Relaxed point defects in MgGeO3 (Cmcm)

Each is one defect in a periodic cell, named by the atoms that it adds and removes. Nearby atoms may have rearranged, and its site needn't be the most stable one. Unless it was free, the lattice is the bulk crystal's, which may come from another functional.

One interstitial Cl atom (ClGe24Mg24O72, charge -1), loosely relaxed in r2SCAN:
121
Lattice="8.4284 0 -6.9308 8.4284 0 6.9308 0 -9.3411 -6.9308" pbc="T T T"
O 7.035 -8.091 -10.817
O 9.796 -8.048 -10.738
Ge 8.4 -9.317 -10.362
Ge 11.233 -9.258 -10.291
O 8.414 -5.887 -9.993
O 5.699 -8.398 -8.702
Mg 4.232 -7.073 -8.651
Mg 9.847 -7.095 -8.693
Mg 12.627 -7.095 -8.693
Mg 7.077 -7.024 -8.741
O 8.443 -8.531 -8.635
O 11.237 -8.549 -8.618
O 14.029 -8.532 -8.636
Mg 8.417 -2.472 -8.596
O 11.239 -6.095 -7.437
O 8.386 -5.951 -7.405
O 5.608 -5.897 -7.349
Ge 2.785 -9.261 -6.979
Ge 5.719 -9.285 -6.972
Ge 16.744 -9.27 -6.955
Ge 9.793 -4.813 -6.955
Ge 12.694 -4.813 -6.954
Ge 8.481 -9.317 -6.899
Ge 13.993 -9.318 -6.899
Ge 7.012 -4.688 -6.934
O 1.392 -8.087 -6.505
O 4.212 -8.109 -6.516
O 7.052 -8.086 -6.473
O 9.846 -8.118 -6.478
O 12.626 -8.12 -6.479
O 15.412 -8.077 -6.47
O 8.416 -3.505 -6.544
O 5.609 -3.443 -6.505
O 11.243 -4.038 -6.278
Mg 11.241 -6.928 -5.253
Mg 7.029 -2.201 -5.345
Mg 2.811 -6.951 -5.203
Mg 5.611 -6.93 -5.19
O 9.755 -5.581 -5.175
O 12.727 -5.582 -5.174
O 1.414 -5.466 -5.211
O 4.212 -5.469 -5.214
O 7.012 -5.465 -5.203
O 5.617 -0.751 -5.156
O 8.419 -0.749 -5.176
Mg 8.383 -6.981 -5.087
Mg 14.098 -6.98 -5.08
O 11.227 -0.594 -4.985
Mg 9.814 -2.125 -4.84
Mg 12.658 -2.122 -4.818
O 7.01 -8.092 -3.888
O 9.821 -8.097 -3.87
O 12.647 -8.096 -3.871
O 2.813 -3.466 -3.936
O 5.613 -3.435 -3.89
O 8.451 -3.432 -3.919
O 11.24 -3.415 -3.864
O 14.027 -3.429 -3.918
O 4.246 -8.05 -3.814
Ge 11.233 -9.303 -3.503
Ge 1.393 -4.697 -3.485
Ge 4.231 -4.702 -3.489
Ge 9.827 -4.695 -3.489
Ge 12.653 -4.695 -3.489
Ge 7.031 -4.636 -3.492
Ge 15.45 -4.628 -3.49
Ge 5.641 -9.315 -3.436
Ge 5.607 -0.004 -3.399
O 4.157 -1.237 -3.158
O 2.811 -5.911 -3.091
O 5.638 -5.893 -3.066
O 8.404 -5.879 -3.038
O 11.24 -5.885 -3.049
O 14.078 -5.873 -3.035
O 7.007 -1.206 -2.99
O 9.792 -1.215 -2.967
O 12.677 -1.211 -2.965
Mg 2.821 -2.486 -2.177
O 11.232 -8.522 -1.755
O 8.345 -8.407 -1.765
Mg 6.968 -7.028 -1.811
Mg 9.807 -7.069 -1.728
O 1.429 -3.93 -1.744
O 4.2 -3.939 -1.748
O 7.064 -3.891 -1.748
O 9.83 -3.888 -1.743
O 12.653 -3.885 -1.743
O 15.426 -3.879 -1.745
Mg 5.653 -2.493 -1.698
Mg 8.442 -2.391 -1.653
Mg 11.241 -2.441 -1.66
Mg 14.043 -2.388 -1.659
O 0.944 -1.074 -0.751
O 4.714 -1.099 -0.812
O 5.666 -5.955 -0.476
O 8.445 -5.898 -0.418
O 11.241 -5.899 -0.435
O 7.197 -1.225 -0.364
O 9.868 -1.238 -0.392
O 12.611 -1.238 -0.39
O 15.292 -1.219 -0.364
Ge 7.043 -4.693 -0.003
Ge 9.84 -4.672 -0.007
Ge 12.642 -4.67 -0.008
Ge 11.236 -0.006 0.026
Cl 2.845 -2.072 0.139
O 5.644 -3.512 0.385
O 8.446 -3.446 0.425
O 11.241 -3.444 0.406
Mg 7.013 -2.202 1.57
O 7.042 -5.463 1.731
Mg 9.814 -2.214 1.74
Mg 12.656 -2.208 1.74
O 5.621 -0.753 1.748
O 11.231 -0.769 1.717
Mg 8.442 -6.923 1.76
O 8.429 -0.754 1.778
O 8.442 -3.434 3.04
Ge 8.432 -0.005 3.528
O 9.882 -1.236 3.796
O 7.033 -1.204 3.943

One interstitial Cl atom (ClGe24Mg24O72, charge +1), loosely relaxed in r2SCAN:
121
Lattice="8.4284 0 -6.9308 8.4284 0 6.9308 0 -9.3411 -6.9308" pbc="T T T"
Mg 8.374 -6.839 -11.74
O 7.043 -8.131 -10.813
O 9.825 -8.119 -10.762
O 8.437 -5.908 -9.925
O 2.828 -8.623 -8.675
O 5.631 -8.597 -8.678
O 8.426 -8.587 -8.656
O 11.239 -8.582 -8.664
O 14.018 -8.613 -8.691
Mg 8.448 -2.474 -8.695
Mg 7.015 -7.121 -8.619
Mg 9.833 -7.125 -8.573
O 7.052 -3.912 -8.631
O 9.845 -3.907 -8.632
Mg 4.221 -7.114 -8.5
Mg 12.647 -7.117 -8.501
O 5.699 -5.925 -7.297
O 8.457 -5.925 -7.312
O 11.217 -5.919 -7.306
Ge 7.075 -4.677 -6.898
Ge 9.842 -4.682 -6.891
Ge 12.605 -4.666 -6.865
Ge 4.329 -4.641 -6.881
O 4.279 -8.203 -6.556
O 15.348 -8.286 -6.485
O 7.045 -8.152 -6.512
O 12.606 -8.155 -6.522
O 9.831 -8.142 -6.51
O 5.683 -3.445 -6.451
O 8.46 -3.45 -6.476
O 11.231 -3.438 -6.48
Cl 1.414 -7.906 -6.449
Mg 5.65 -6.937 -5.307
Mg 14.028 -6.946 -5.303
Mg 8.444 -6.904 -5.214
Mg 11.247 -6.934 -5.224
O 7.033 -5.461 -5.18
O 9.859 -5.456 -5.166
O 1.416 -5.442 -5.164
Mg 9.836 -2.272 -5.186
O 5.596 -0.852 -5.196
O 8.42 -0.832 -5.212
O 12.63 -5.471 -5.133
O 15.42 -5.463 -5.139
O 4.291 -5.437 -5.115
Mg 4.207 -2.292 -5.116
Mg 7.011 -2.294 -5.108
Mg 12.652 -2.299 -5.091
Mg 2.899 -6.803 -4.865
O 7.025 -8.154 -3.901
O 9.835 -8.172 -3.914
O 4.203 -8.132 -3.925
O 12.641 -8.147 -3.915
O 11.277 -3.459 -3.869
O 2.833 -3.46 -3.82
O 5.641 -3.454 -3.82
O 8.436 -3.451 -3.846
O 14.051 -3.457 -3.839
Ge 5.621 -0.01 -3.484
Ge 11.236 -0.007 -3.47
Ge 1.414 -4.662 -3.422
Ge 4.258 -4.697 -3.388
Ge 7.042 -4.703 -3.445
Ge 9.85 -4.657 -3.428
Ge 12.647 -4.719 -3.404
Ge 15.43 -4.683 -3.416
Ge 8.425 -0.043 -3.449
O 8.422 -5.948 -3.137
O 4.221 -1.272 -3.063
O 7.022 -1.254 -3.056
O 12.634 -1.253 -3.08
O 9.847 -1.243 -3.075
O 2.818 -5.916 -2.995
O 5.65 -5.931 -2.975
O 11.219 -5.925 -2.992
O 14.05 -5.925 -2.97
Mg 9.859 -7.219 -2.139
Mg 6.986 -7.208 -1.986
O 8.417 -8.639 -1.755
Mg 2.834 -2.483 -1.804
Mg 5.648 -2.459 -1.776
Mg 11.311 -2.398 -1.808
Mg 14.09 -2.449 -1.779
O 4.232 -3.909 -1.685
O 7.047 -3.927 -1.7
O 12.696 -3.875 -1.699
O 9.941 -3.798 -1.73
Mg 8.463 -2.476 -1.678
O 9.152 -5.898 -0.874
O 15.393 -1.354 -0.48
O 4.283 -1.336 -0.472
O 12.613 -1.27 -0.458
O 7.847 -6.227 -0.439
O 11.462 -5.832 -0.351
O 7.059 -1.287 -0.431
O 9.824 -1.265 -0.429
O 1.399 -1.231 -0.428
O 5.487 -5.909 -0.329
Ge 6.937 -4.674 0.035
Ge 10.024 -4.61 0.025
Ge 2.944 -0.166 -0.049
Ge 16.702 -0.153 -0.041
Ge 5.676 -0.066 -0.021
Ge 13.982 -0.083 -0.009
Ge 8.441 -0.036 -0.005
Ge 11.217 -0.048 -0.007
O 8.462 -3.575 0.412
O 5.615 -3.44 0.482
O 11.321 -3.395 0.516
O 2.823 -0.821 1.706
O 5.624 -0.828 1.718
O 8.43 -0.842 1.72
O 11.235 -0.826 1.722
Mg 7.017 -2.292 1.763
Mg 9.842 -2.276 1.763
O 8.43 -3.455 3.074
Ge 8.421 -0.082 3.435
Ge 11.267 -0.054 3.435
Ge 5.602 -0.027 3.435
O 7.011 -1.276 3.855
O 9.844 -1.28 3.868

One interstitial Cl atom (ClGe24Mg24O72, charge +3), loosely relaxed in r2SCAN:
121
Lattice="8.4284 0 -6.9308 8.4284 0 6.9308 0 -9.3411 -6.9308" pbc="T T T"
O 7.003 -8.099 -10.803
O 9.833 -8.125 -10.845
Ge 5.598 -9.338 -10.38
Ge 8.379 -9.301 -10.356
Ge 11.286 -9.299 -10.355
O 8.438 -5.921 -10.014
Mg 9.833 -7.207 -9.07
Mg 6.989 -7.089 -8.694
Mg 12.68 -7.09 -8.692
O 9.832 -4.015 -8.686
O 2.805 -8.593 -8.646
O 5.618 -8.563 -8.649
O 14.051 -8.563 -8.648
O 8.411 -8.514 -8.648
O 11.256 -8.513 -8.647
Mg 4.206 -7.119 -8.646
O 8.268 -5.95 -7.402
O 5.571 -5.917 -7.366
O 11.399 -5.942 -7.4
Ge 9.831 -5.18 -7.166
Ge 5.639 -9.332 -6.913
Ge 8.436 -9.28 -6.901
Ge 11.235 -9.28 -6.9
Ge 14.031 -9.331 -6.912
Ge 6.9 -4.664 -6.944
O 1.406 -8.193 -6.521
O 4.21 -8.112 -6.488
O 7.009 -8.098 -6.472
O 9.835 -8.054 -6.476
O 12.66 -8.096 -6.473
O 15.461 -8.113 -6.487
O 5.532 -3.439 -6.537
O 8.104 -3.257 -6.412
O 11.592 -3.236 -6.4
Cl 9.863 -3.118 -6.398
Mg 2.825 -6.933 -5.259
O 9.833 -5.496 -5.311
Mg 5.619 -6.915 -5.199
Mg 14.049 -6.915 -5.195
O 4.205 -5.463 -5.214
O 7.027 -5.425 -5.216
O 12.642 -5.424 -5.216
O 5.615 -0.771 -5.183
O 8.458 -0.802 -5.161
O 11.211 -0.801 -5.16
Mg 8.398 -6.937 -5.078
Mg 11.27 -6.934 -5.081
Mg 6.991 -2.204 -5.032
Mg 12.679 -2.199 -4.997
Mg 9.829 -2.081 -4.437
O 4.236 -8.099 -3.871
O 12.632 -8.099 -3.851
O 2.808 -3.454 -3.897
O 8.457 -3.45 -3.87
O 5.627 -3.439 -3.893
O 11.21 -3.449 -3.868
O 14.04 -3.44 -3.893
O 7.038 -8.098 -3.848
O 9.833 -8.11 -3.846
Ge 1.404 -4.705 -3.554
Ge 11.239 -9.338 -3.461
Ge 4.229 -4.688 -3.495
Ge 7.022 -4.663 -3.46
Ge 12.645 -4.665 -3.458
Ge 15.439 -4.688 -3.495
Ge 5.643 -9.336 -3.447
Ge 9.833 -4.686 -3.427
O 2.802 -5.92 -3.083
O 5.627 -5.904 -3.061
O 8.443 -5.909 -3.093
O 11.224 -5.909 -3.093
O 14.041 -5.905 -3.061
O 4.209 -1.238 -3.048
O 7.022 -1.229 -3.036
O 12.646 -1.227 -3.035
O 9.834 -1.12 -2.858
Mg 2.847 -2.461 -2.031
O 8.436 -8.597 -1.714
Mg 7.035 -7.12 -1.718
Mg 9.834 -7.143 -1.716
O 4.218 -3.897 -1.741
O 7.046 -3.894 -1.743
O 9.834 -3.879 -1.724
O 12.622 -3.894 -1.742
O 15.447 -3.9 -1.742
Mg 5.632 -2.428 -1.696
Mg 14.036 -2.428 -1.691
Mg 8.42 -2.413 -1.553
Mg 11.248 -2.413 -1.551
O 1.412 -1.286 -0.575
O 8.447 -5.929 -0.451
O 5.671 -5.92 -0.438
O 11.224 -5.927 -0.45
O 4.235 -1.21 -0.44
O 7.053 -1.21 -0.402
O 9.835 -1.194 -0.35
O 12.617 -1.21 -0.402
O 15.436 -1.214 -0.433
Ge 4.348 -4.666 -0.014
Ge 7.074 -4.689 -0.016
Ge 9.835 -4.692 -0.023
Ge 12.599 -4.686 -0.013
Ge 2.858 -0.013 0.023
Ge 16.811 -0.014 0.025
O 5.715 -3.443 0.391
O 8.456 -3.445 0.412
O 11.215 -3.444 0.413
Mg 9.834 -2.209 1.633
Mg 8.414 -6.934 1.673
O 7.035 -5.463 1.716
O 9.834 -5.49 1.687
Mg 7.028 -2.234 1.668
Mg 12.641 -2.233 1.673
O 5.626 -0.77 1.748
O 8.426 -0.76 1.751
O 11.242 -0.76 1.751
O 8.431 -3.454 3.034
Ge 8.43 -0.001 3.472
O 9.835 -1.257 3.879
O 7.03 -1.239 3.885
Mg 8.391 -2.462 4.914

One interstitial Cl atom (ClGe24Mg24O72, atomic moments summing to 0.9 μB), loosely relaxed in r2SCAN:
121
Lattice="8.4284 0 -6.9308 8.4284 0 6.9308 0 -9.3411 -6.9308" pbc="T T T"
Ge 8.457 -9.326 -13.82
O 9.805 -8.092 -10.757
O 6.995 -8.104 -10.736
Ge 8.4 -9.318 -10.375
Ge 11.22 -9.304 -10.306
O 8.409 -5.89 -9.965
O 11.342 -8.336 -8.673
Mg 4.184 -7.077 -8.66
Mg 6.995 -7.075 -8.722
O 8.406 -8.551 -8.607
O 2.784 -8.542 -8.621
O 5.579 -8.521 -8.608
Mg 9.83 -7.084 -8.586
Mg 8.403 -2.434 -8.612
O 5.587 -5.901 -7.366
O 8.42 -5.904 -7.357
O 11.207 -5.882 -7.341
Ge 2.776 -9.319 -6.881
Ge 5.506 -9.271 -6.851
Ge 14.163 -9.263 -6.86
Ge 11.42 -9.231 -6.929
Ge 7.001 -4.696 -6.949
Ge 9.811 -4.66 -6.931
Ge 12.609 -4.67 -6.932
Ge 8.264 -9.202 -6.847
O 9.839 -8.183 -6.519
O 1.399 -8.095 -6.457
O 4.152 -8.06 -6.461
O 5.616 -3.447 -6.53
O 8.405 -3.444 -6.529
O 11.214 -3.431 -6.495
O 15.508 -8.072 -6.441
O 6.944 -8.004 -6.418
O 12.711 -8.036 -6.403
Mg 6.996 -2.239 -5.289
Mg 11.226 -6.916 -5.18
O 1.402 -5.497 -5.172
O 6.997 -5.454 -5.212
O 9.813 -5.482 -5.208
O 12.627 -5.463 -5.205
O 15.389 -5.531 -5.172
O 4.197 -5.443 -5.198
Mg 9.817 -2.191 -5.221
O 8.39 -0.757 -5.174
Mg 2.808 -6.921 -5.107
Mg 5.588 -6.897 -5.116
Mg 8.389 -6.903 -5.094
O 5.653 -0.747 -5.101
O 11.226 -0.741 -5.145
Mg 14.01 -6.949 -5.043
O 8.415 -3.486 -3.968
O 4.227 -8.084 -3.868
O 9.818 -8.098 -3.857
O 11.227 -3.465 -3.909
O 2.766 -3.407 -3.885
O 5.61 -3.419 -3.925
O 14.042 -3.443 -3.925
O 7.002 -8.07 -3.809
O 12.63 -8.101 -3.827
Ge 6.971 -4.671 -3.496
Ge 9.825 -4.743 -3.492
Ge 12.661 -4.688 -3.491
Ge 15.442 -4.656 -3.478
Ge 4.192 -4.59 -3.492
Ge 5.596 -9.33 -3.393
Ge 8.386 -9.306 -3.386
Ge 11.231 -9.31 -3.431
Ge 1.393 -4.684 -3.446
Ge 5.594 -0.029 -3.381
O 9.754 -1.253 -3.161
O 5.586 -5.875 -3.073
O 8.387 -5.916 -3.08
O 11.244 -5.921 -3.068
O 2.822 -5.853 -3.047
O 14.036 -5.911 -3.045
O 4.17 -1.21 -2.977
O 7.022 -1.226 -2.956
O 12.608 -1.207 -2.984
Mg 8.382 -2.546 -2.259
Mg 11.279 -2.598 -2.072
Mg 7.057 -7.074 -1.77
Mg 4.284 -6.979 -1.846
O 9.8 -3.953 -1.776
O 12.672 -3.915 -1.758
O 5.649 -8.496 -1.681
O 8.441 -8.537 -1.683
O 1.402 -3.872 -1.722
O 4.203 -3.854 -1.735
O 7.014 -3.898 -1.75
O 15.427 -3.886 -1.737
Mg 2.809 -2.394 -1.68
Mg 9.835 -7.08 -1.646
Mg 14.042 -2.385 -1.588
Mg 5.632 -2.411 -1.532
O 10.784 -1.123 -1.062
O 8.419 -5.968 -0.451
O 5.578 -5.902 -0.47
O 11.208 -5.921 -0.443
O 1.406 -1.228 -0.369
O 4.146 -1.21 -0.351
O 15.53 -1.214 -0.364
O 12.931 -1.164 -0.299
O 6.806 -1.125 -0.302
Cl 9.192 -1.807 -0.245
Ge 6.973 -4.761 -0.003
Ge 9.806 -4.706 0.029
Ge 12.613 -4.692 -0.008
O 5.585 -3.455 0.404
O 11.239 -3.501 0.418
O 8.303 -3.714 0.605
Mg 12.641 -2.188 1.555
Mg 4.184 -2.215 1.727
Mg 6.964 -2.227 1.694
O 11.219 -0.764 1.721
Mg 8.411 -6.916 1.754
O 5.565 -0.745 1.819
O 8.344 -0.713 1.846
Mg 9.82 -2.171 2.138
O 8.43 -3.419 3.097
O 9.821 -1.205 3.939
O 6.99 -1.209 3.979

One interstitial Cl atom (ClGe24Mg24O72, charge +2, atomic moments summing to 0.9 μB), loosely relaxed in r2SCAN:
121
Lattice="8.4284 0 -6.9308 8.4284 0 6.9308 0 -9.3411 -6.9308" pbc="T T T"
Mg 8.389 -6.858 -11.658
O 7.053 -8.133 -10.816
O 9.83 -8.126 -10.755
O 8.441 -5.9 -9.907
O 2.831 -8.619 -8.679
O 5.638 -8.602 -8.684
O 8.434 -8.595 -8.66
O 11.248 -8.583 -8.666
O 14.024 -8.609 -8.703
Mg 8.437 -2.472 -8.707
Mg 7.02 -7.128 -8.601
O 7.045 -3.911 -8.622
O 9.84 -3.897 -8.622
Mg 4.225 -7.118 -8.501
Mg 9.84 -7.131 -8.546
Mg 12.656 -7.108 -8.491
O 5.684 -5.927 -7.29
O 8.451 -5.923 -7.303
O 11.211 -5.914 -7.3
Ge 7.066 -4.674 -6.888
Ge 9.833 -4.673 -6.885
Ge 12.585 -4.652 -6.859
Ge 4.324 -4.644 -6.872
O 4.286 -8.208 -6.572
O 7.056 -8.157 -6.526
O 9.838 -8.152 -6.525
O 15.384 -8.248 -6.511
O 12.617 -8.141 -6.534
O 8.45 -3.449 -6.463
O 11.218 -3.434 -6.459
Cl 1.413 -7.867 -6.432
O 5.678 -3.445 -6.443
Mg 5.644 -6.945 -5.323
Mg 8.445 -6.923 -5.271
Mg 11.254 -6.941 -5.251
Mg 14.03 -6.939 -5.273
O 7.04 -5.473 -5.167
O 9.853 -5.469 -5.166
O 15.451 -5.479 -5.157
Mg 9.837 -2.264 -5.189
O 5.616 -0.827 -5.212
O 8.424 -0.824 -5.221
O 12.627 -5.465 -5.128
O 1.415 -5.444 -5.149
O 4.284 -5.44 -5.113
Mg 4.227 -2.276 -5.136
Mg 7.019 -2.287 -5.111
Mg 12.65 -2.3 -5.08
Mg 2.902 -6.808 -4.821
O 7.03 -8.164 -3.928
O 9.84 -8.178 -3.935
O 4.204 -8.138 -3.931
O 12.65 -8.144 -3.923
O 2.831 -3.455 -3.818
O 5.645 -3.453 -3.817
O 8.441 -3.461 -3.826
O 11.265 -3.465 -3.838
O 14.054 -3.462 -3.829
Ge 5.629 -0.006 -3.489
Ge 11.242 -0.016 -3.464
Ge 1.418 -4.653 -3.404
Ge 4.257 -4.689 -3.387
Ge 7.04 -4.698 -3.44
Ge 9.854 -4.674 -3.447
Ge 12.653 -4.724 -3.397
Ge 15.431 -4.683 -3.408
Ge 8.428 -0.055 -3.447
O 8.438 -5.942 -3.089
O 4.229 -1.27 -3.079
O 7.024 -1.261 -3.065
O 9.85 -1.255 -3.078
O 12.636 -1.262 -3.083
O 2.82 -5.908 -2.983
O 5.653 -5.925 -2.968
O 11.222 -5.931 -2.987
O 14.061 -5.93 -2.979
Mg 9.877 -7.237 -2.193
Mg 6.978 -7.24 -2.109
O 8.425 -8.628 -1.769
Mg 2.83 -2.472 -1.82
Mg 5.635 -2.441 -1.793
Mg 11.284 -2.423 -1.79
Mg 14.076 -2.445 -1.758
O 4.224 -3.901 -1.679
O 7.024 -3.923 -1.683
O 9.893 -3.881 -1.697
O 12.683 -3.885 -1.688
Mg 8.45 -2.485 -1.688
O 9.083 -5.98 -0.811
O 7.788 -6.187 -0.594
O 4.286 -1.334 -0.489
O 12.628 -1.266 -0.462
O 15.398 -1.333 -0.485
O 7.065 -1.296 -0.438
O 9.836 -1.28 -0.441
O 1.403 -1.219 -0.435
O 5.49 -5.877 -0.316
O 11.413 -5.815 -0.342
Ge 2.953 -0.167 -0.06
Ge 16.721 -0.149 -0.055
Ge 5.689 -0.072 -0.029
Ge 8.449 -0.054 -0.017
Ge 11.231 -0.056 -0.019
Ge 13.989 -0.059 -0.023
Ge 6.892 -4.625 0.074
Ge 10.026 -4.589 0.082
O 8.452 -3.6 0.417
O 5.588 -3.412 0.512
O 11.323 -3.379 0.521
O 8.439 -0.851 1.711
O 2.827 -0.814 1.699
O 5.623 -0.83 1.71
O 11.247 -0.821 1.712
Mg 7.013 -2.277 1.809
Mg 9.862 -2.266 1.8
O 8.427 -3.456 3.081
Ge 8.431 -0.088 3.421
Ge 11.279 -0.051 3.423
Ge 5.598 -0.036 3.423
O 7.017 -1.275 3.847
O 9.853 -1.281 3.855

One interstitial S atom (Ge24Mg24O72S, charge -2), loosely relaxed in r2SCAN:
121
Lattice="8.4284 0 -6.9308 8.4284 0 6.9308 0 -9.3411 -6.9308" pbc="T T T"
O 6.995 -8.068 -10.814
O 9.831 -8.08 -10.815
Ge 8.392 -9.276 -10.377
Ge 11.273 -9.295 -10.375
O 8.45 -5.928 -9.992
O 5.637 -8.495 -8.677
O 8.427 -8.543 -8.666
O 11.24 -8.539 -8.664
Mg 4.214 -7.062 -8.702
Mg 7.027 -7.056 -8.681
Mg 9.839 -7.094 -8.661
Mg 12.644 -7.063 -8.615
O 9.838 -3.945 -8.595
Mg 8.441 -2.506 -8.431
O 8.337 -5.942 -7.427
O 5.602 -5.951 -7.324
O 11.28 -5.908 -7.328
Ge 2.844 -9.297 -6.95
Ge 5.651 -9.281 -6.933
Ge 4.207 -4.701 -6.9
Ge 6.945 -4.683 -6.925
Ge 9.712 -4.852 -6.83
O 9.837 -8.221 -6.544
O 1.404 -8.083 -6.507
O 7.062 -8.138 -6.506
O 12.626 -8.142 -6.506
O 15.424 -8.071 -6.512
O 4.226 -8.041 -6.5
O 5.56 -3.46 -6.46
O 8.197 -3.418 -6.538
Mg 8.241 -7.158 -5.186
Mg 11.29 -6.972 -5.197
Mg 2.786 -6.938 -5.197
Mg 5.537 -6.909 -5.201
Mg 14.107 -6.922 -5.199
O 9.644 -5.994 -5.21
O 1.428 -5.455 -5.2
O 4.164 -5.48 -5.198
O 6.971 -5.514 -5.2
O 12.748 -5.478 -5.199
S 10.674 -3.8 -5.21
Mg 6.979 -2.302 -5.208
Mg 9.707 -1.822 -5.182
O 8.271 -0.645 -5.196
O 9.831 -8.219 -3.852
O 7.061 -8.138 -3.882
O 12.624 -8.141 -3.891
O 4.227 -8.04 -3.894
O 2.797 -3.454 -3.876
O 5.556 -3.459 -3.935
O 8.194 -3.403 -3.865
O 14.198 -3.438 -3.897
Ge 9.716 -4.84 -3.573
Ge 5.651 -9.281 -3.463
Ge 4.206 -4.702 -3.492
Ge 6.948 -4.678 -3.478
Ge 15.502 -4.675 -3.477
O 11.788 -3.097 -3.516
Ge 5.605 -0.001 -3.455
Ge 1.413 -4.684 -3.435
Ge 12.702 -4.648 -3.437
O 5.603 -5.948 -3.073
O 11.275 -5.912 -3.074
O 9.801 -1.191 -3.133
O 2.796 -5.921 -3.035
O 8.342 -5.94 -2.984
O 14.083 -5.907 -3.038
O 4.212 -1.248 -3.041
O 7.003 -1.186 -3.021
O 12.728 -1.065 -2.988
Mg 8.443 -2.505 -1.957
Mg 14.058 -2.442 -1.889
Mg 9.838 -7.091 -1.755
O 4.316 -3.973 -1.831
O 9.836 -3.947 -1.8
Mg 2.854 -2.545 -1.793
O 5.636 -8.5 -1.718
O 8.428 -8.544 -1.728
O 11.237 -8.538 -1.732
Mg 7.026 -7.059 -1.723
O 7.019 -3.916 -1.725
O 15.445 -3.914 -1.748
Mg 11.283 -2.554 -1.655
O 12.749 -3.978 -1.631
Mg 5.631 -2.442 -1.581
O 9.857 -1.291 -0.499
O 4.299 -1.058 -0.489
O 5.654 -5.909 -0.43
O 8.451 -5.931 -0.413
O 11.228 -5.922 -0.434
O 7.036 -1.225 -0.431
O 12.642 -1.249 -0.429
O 15.436 -1.191 -0.438
O 1.375 -1.195 -0.327
Ge 8.397 -9.276 -0.015
Ge 7.078 -4.679 0.003
Ge 9.842 -4.689 -0.032
Ge 4.28 -4.645 -0.026
Ge 8.458 -0.084 -0.035
Ge 11.238 -0.055 -0.013
Ge 14.035 -0.003 -0.008
O 3.375 -3.089 0.069
O 8.487 -3.462 0.415
O 11.226 -3.454 0.408
O 5.78 -3.443 0.422
Mg 8.464 -6.9 1.735
O 7.077 -5.478 1.73
Mg 7.018 -2.271 1.72
Mg 9.832 -2.333 1.73
Mg 12.65 -2.277 1.744
O 5.641 -0.756 1.732
O 8.452 -0.848 1.735
O 11.223 -0.85 1.733
O 14.027 -0.79 1.733
O 2.867 -0.669 1.735
Mg 4.22 -2.2 1.759
O 8.485 -3.46 3.044
Ge 8.457 -0.09 3.506
Ge 11.235 -0.053 3.478
O 7.032 -1.225 3.902
O 9.857 -1.29 3.967
